Relaxed structures: Sc3Rh2Ag

One point defect at a time was put into Sc3Rh2Ag: Sc vacancy (13-fold site); Rh vacancy; Ag vacancy. The perfect cell has 24 atoms. Its lattice was held, and the atoms relaxed.

Sc3Rh2Ag (P4/mmm), relaxed in r2SCAN:
{"group": "P4/mmm", "cell": {"a": 3.207, "c": 10.311}, "sites": [["Ag", "1d", 0.5, 0.5, 0.5], ["Rh", "2h", 0.5, 0.5, 0.1598], ["Sc", "1a", 0, 0, 0], ["Sc", "2g", 0, 0, 0.3143]]}

Sc3Rh2Ag (P4/mmm), relaxed in PBEsol:
{"group": "P4/mmm", "cell": {"a": 3.182, "c": 10.207}, "sites": [["Ag", "1d", 0.5, 0.5, 0.5], ["Rh", "2h", 0.5, 0.5, 0.1599], ["Sc", "1a", 0, 0, 0], ["Sc", "2g", 0, 0, 0.3151]]}

Sc3Rh2Ag (P4/mmm), relaxed in r2SCAN+SOC:
{"group": "P4/mmm", "cell": {"a": 3.207, "c": 10.311}, "sites": [["Ag", "1d", 0.5, 0.5, 0.5], ["Rh", "2h", 0.5, 0.5, 0.1598], ["Sc", "1a", 0, 0, 0], ["Sc", "2g", 0, 0, 0.3144]]}

A neutral Sc vacancy (13-fold site) in Sc3Rh2Ag (P4/mmm), 24-atom cell, relaxed in r2SCAN:
{"group": "I4mm", "cell": {"a": 6.414, "c": 20.622}, "sites": [["Ag", "8c", 0.2377, 0.2377, 0.246], ["Rh", "8c", 0.2448, 0.2448, 0.5804], ["Rh", "8c", 0.2461, 0.2461, 0.9205], ["Sc", "2a", 0, 0, 0.0086], ["Sc", "2a", 0, 0, 0.3483], ["Sc", "2a", 0, 0, 0.503], ["Sc", "2a", 0, 0, 0.658], ["Sc", "2a", 0, 0, 0.841], ["Sc", "4b", 0, 0.5, 0.0004], ["Sc", "4b", 0, 0.5, 0.1543], ["Sc", "4b", 0, 0.5, 0.3436]]}

A neutral Sc vacancy (13-fold site) in Sc3Rh2Ag (P4/mmm), 24-atom cell, relaxed in PBEsol:
{"group": "I4mm", "cell": {"a": 6.365, "c": 20.414}, "sites": [["Ag", "8c", 0.237, 0.237, 0.2459], ["Rh", "8c", 0.2451, 0.2451, 0.5807], ["Rh", "8c", 0.246, 0.246, 0.9204], ["Sc", "2a", 0, 0, 0.0084], ["Sc", "2a", 0, 0, 0.3478], ["Sc", "2a", 0, 0, 0.5029], ["Sc", "2a", 0, 0, 0.6586], ["Sc", "2a", 0, 0, 0.8402], ["Sc", "4b", 0, 0.5, 0.0006], ["Sc", "4b", 0, 0.5, 0.155], ["Sc", "4b", 0, 0.5, 0.3432]]}

A neutral Sc vacancy (13-fold site) in Sc3Rh2Ag (P4/mmm), 24-atom cell, relaxed in r2SCAN+SOC:
{"group": "I4mm", "cell": {"a": 6.413, "c": 20.623}, "sites": [["Ag", "8c", 0.2376, 0.2376, 0.246], ["Rh", "8c", 0.2449, 0.2449, 0.5804], ["Rh", "8c", 0.2461, 0.2461, 0.9205], ["Sc", "2a", 0, 0, 0.0085], ["Sc", "2a", 0, 0, 0.3483], ["Sc", "2a", 0, 0, 0.5031], ["Sc", "2a", 0, 0, 0.6581], ["Sc", "2a", 0, 0, 0.8409], ["Sc", "4b", 0, 0.5, 0.0005], ["Sc", "4b", 0, 0.5, 0.1544], ["Sc", "4b", 0, 0.5, 0.3436]]}

A neutral Rh vacancy in Sc3Rh2Ag (P4/mmm), 24-atom cell, relaxed in r2SCAN:
{"group": "I4mm", "cell": {"a": 6.414, "c": 20.622}, "sites": [["Ag", "2a", 0, 0, 0.4979], ["Ag", "2a", 0, 0, 0.9993], ["Ag", "4b", 0, 0.5, 0.0002], ["Rh", "2a", 0, 0, 0.1682], ["Rh", "2a", 0, 0, 0.6712], ["Rh", "2a", 0, 0, 0.8299], ["Rh", "4b", 0, 0.5, 0.1711], ["Rh", "4b", 0, 0.5, 0.3302], ["Sc", "8c", 0.249, 0.249, 0.2505], ["Sc", "8c", 0.2491, 0.2491, 0.593], ["Sc", "8c", 0.2492, 0.2492, 0.9067]]}

A neutral Rh vacancy in Sc3Rh2Ag (P4/mmm), 24-atom cell, relaxed in PBEsol:
{"group": "I4mm", "cell": {"a": 6.365, "c": 20.414}, "sites": [["Ag", "2a", 0, 0, 0.4987], ["Ag", "2a", 0, 0, 0.9988], ["Ag", "4b", 0, 0.5, 0], ["Rh", "2a", 0, 0, 0.1678], ["Rh", "2a", 0, 0, 0.6713], ["Rh", "2a", 0, 0, 0.8301], ["Rh", "4b", 0, 0.5, 0.1711], ["Rh", "4b", 0, 0.5, 0.3302], ["Sc", "8c", 0.2488, 0.2488, 0.2506], ["Sc", "8c", 0.2492, 0.2492, 0.5927], ["Sc", "8c", 0.2496, 0.2496, 0.9069]]}

A neutral Rh vacancy in Sc3Rh2Ag (P4/mmm), 24-atom cell, relaxed in r2SCAN+SOC:
{"group": "I4mm", "cell": {"a": 6.413, "c": 20.623}, "sites": [["Ag", "2a", 0, 0, 0.4979], ["Ag", "2a", 0, 0, 0.9993], ["Ag", "4b", 0, 0.5, 0.0002], ["Rh", "2a", 0, 0, 0.1682], ["Rh", "2a", 0, 0, 0.6712], ["Rh", "2a", 0, 0, 0.8299], ["Rh", "4b", 0, 0.5, 0.171], ["Rh", "4b", 0, 0.5, 0.3302], ["Sc", "8c", 0.249, 0.249, 0.2505], ["Sc", "8c", 0.2491, 0.2491, 0.593], ["Sc", "8c", 0.2492, 0.2492, 0.9067]]}

A neutral Ag vacancy in Sc3Rh2Ag (P4/mmm), 24-atom cell, relaxed in r2SCAN:
{"group": "I4/mmm", "cell": {"a": 6.414, "c": 20.622}, "sites": [["Ag", "2a", 0, 0, 0], ["Ag", "4c", 0, 0.5, 0], ["Rh", "4e", 0, 0, 0.1682], ["Rh", "4e", 0, 0, 0.33], ["Rh", "8g", 0, 0.5, 0.1695], ["Sc", "8f", 0.25, 0.25, 0.25], ["Sc", "16m", 0.2484, 0.2484, 0.4076]]}

A neutral Ag vacancy in Sc3Rh2Ag (P4/mmm), 24-atom cell, relaxed in PBEsol:
{"group": "I4/mmm", "cell": {"a": 6.365, "c": 20.414}, "sites": [["Ag", "2a", 0, 0, 0], ["Ag", "4c", 0, 0.5, 0], ["Rh", "4e", 0, 0, 0.1677], ["Rh", "4e", 0, 0, 0.3296], ["Rh", "8g", 0, 0.5, 0.1693], ["Sc", "8f", 0.25, 0.25, 0.25], ["Sc", "16m", 0.248, 0.248, 0.4082]]}

A neutral Ag vacancy in Sc3Rh2Ag (P4/mmm), 24-atom cell, relaxed in r2SCAN+SOC:
{"group": "I4/mmm", "cell": {"a": 6.413, "c": 20.623}, "sites": [["Ag", "2a", 0, 0, 0], ["Ag", "4c", 0, 0.5, 0], ["Rh", "4e", 0, 0, 0.1682], ["Rh", "4e", 0, 0, 0.33], ["Rh", "8g", 0, 0.5, 0.1695], ["Sc", "8f", 0.25, 0.25, 0.25], ["Sc", "16m", 0.2484, 0.2484, 0.4077]]}
